Relaxed structures from a DFT study of C substituting for Si at the coincidence interface of Si-terminated CoSi2(111) with β-Si3N4(0001)

They can include metastable forms and reference structures, such as a clean host or a free molecule. Learned potentials proposed many of the starting structures, and made any amorphous part.

A slab (CCo20N32Si63), relaxed in r2SCAN with the first 26 atoms held:
116
Lattice="7.5171 0 0 -3.7586 6.51 0 0 0 38.84" pbc="T T F"
Si 0.153 2.648 15.513
N -0.004 4.341 15.516
Si -1.548 5.051 15.513
Si 1.383 5.323 15.513
N 2.367 0.247 15.559
N 6.115 1.93 15.559
N 2.783 4.335 15.559
N 0.917 2.176 16.954
N -2.339 4.626 16.954
N 1.41 6.22 16.954
Si 2.268 1.125 17.071
Si 5.404 1.406 17.071
N 3.755 2.171 17.07
Si 3.593 3.981 17.071
Si 0.194 2.171 18.574
Si -1.982 5.254 18.574
Si 1.775 5.597 18.574
Si 3.755 2.171 18.934
Co 1.993 0.845 19.334
Co 5.784 1.308 19.334
Co 3.487 4.359 19.334
Co -0.004 4.341 19.508
Si 7.513 0.001 20.088
Si 3.926 0.006 20.184
Si 1.795 3.105 20.184
Si 5.544 3.401 20.184
N -0.004 4.34 6.495
N 2.316 0.264 6.723
N 6.124 1.878 6.723
N 2.823 4.369 6.723
Si -0.03 2.67 6.977
Si -1.438 5.198 6.977
Si 1.455 5.153 6.977
Si 2.368 1.163 8.143
Si 5.32 1.474 8.143
Si 3.575 3.874 8.143
N 3.754 2.17 8.186
N 1.012 2.252 8.243
N -2.321 4.505 8.243
N 1.296 6.264 8.243
N 2.313 0.241 9.672
N 6.146 1.887 9.672
Si 0.177 2.627 9.723
N -0.004 4.34 9.678
N 2.804 4.383 9.672
Si -1.579 5.04 9.723
Si 1.389 5.354 9.723
Si 2.382 1.146 11.143
Si 5.328 1.494 11.143
N 3.755 2.171 11.148
Si 3.554 3.872 11.143
N 0.992 2.163 11.164
N -2.388 4.567 11.164
N 1.384 6.292 11.164
N 2.359 0.224 12.618
N 6.139 1.935 12.618
Si 0.191 2.637 12.617
N -0.004 4.341 12.608
N 2.767 4.353 12.618
Si -1.577 5.023 12.617
Si 1.373 5.362 12.617
Si 2.376 1.156 14.086
Si 5.322 1.484 14.086
N 0.976 2.152 14.074
N 3.755 2.171 14.098
Si 3.565 3.872 14.086
N -2.389 4.587 14.074
N 1.402 6.284 14.074
Si 1.887 1.025 21.674
Si 5.678 1.132 21.667
Si 3.7 4.364 21.673
Si -0.001 4.349 21.767
Co 1.857 3.208 22.438
Co 5.604 3.307 22.434
Co 3.822 0.009 22.456
Co 3.743 6.509 22.458
Si -0.039 2.172 23.215
Si 3.76 2.177 23.207
Si -1.868 5.461 23.218
Si 1.895 5.39 23.267
Si 1.87 3.233 24.734
Si -1.89 3.3 24.731
Si 0.025 6.504 24.761
Si 3.731 6.504 24.761
Co -0.032 2.192 25.505
Co 3.773 2.193 25.505
Co -1.881 5.471 25.51
Co 1.877 5.35 25.613
Si 1.872 1.141 26.232
Si 5.632 1.061 26.217
Si -0.058 4.336 26.341
Si 3.809 4.338 26.338
Si -1.884 5.614 27.747
Si -0.091 2.167 27.789
Si 3.833 2.167 27.792
Si 1.876 5.321 27.876
Co 5.629 0.965 28.504
Co 1.872 1.232 28.529
Co 4.138 4.216 28.75
Co -0.39 4.215 28.752
C 5.634 2.85 29.013
Si 0.043 0.041 29.311
Si 3.703 0.041 29.312
Si 1.874 3.333 29.348
Si 5.631 1.214 30.741
Si 1.873 1.281 30.832
Co -1.884 3.485 30.824
Si 0.055 4.595 30.957
Si 3.692 4.593 30.954
Co -0.026 0.221 31.618
Co 3.77 0.222 31.62
Co 1.873 3.485 31.629
Si -0.082 2.398 32.065
Si 3.829 2.4 32.065
Si -1.886 5.629 32.142
Si 1.873 5.666 32.311
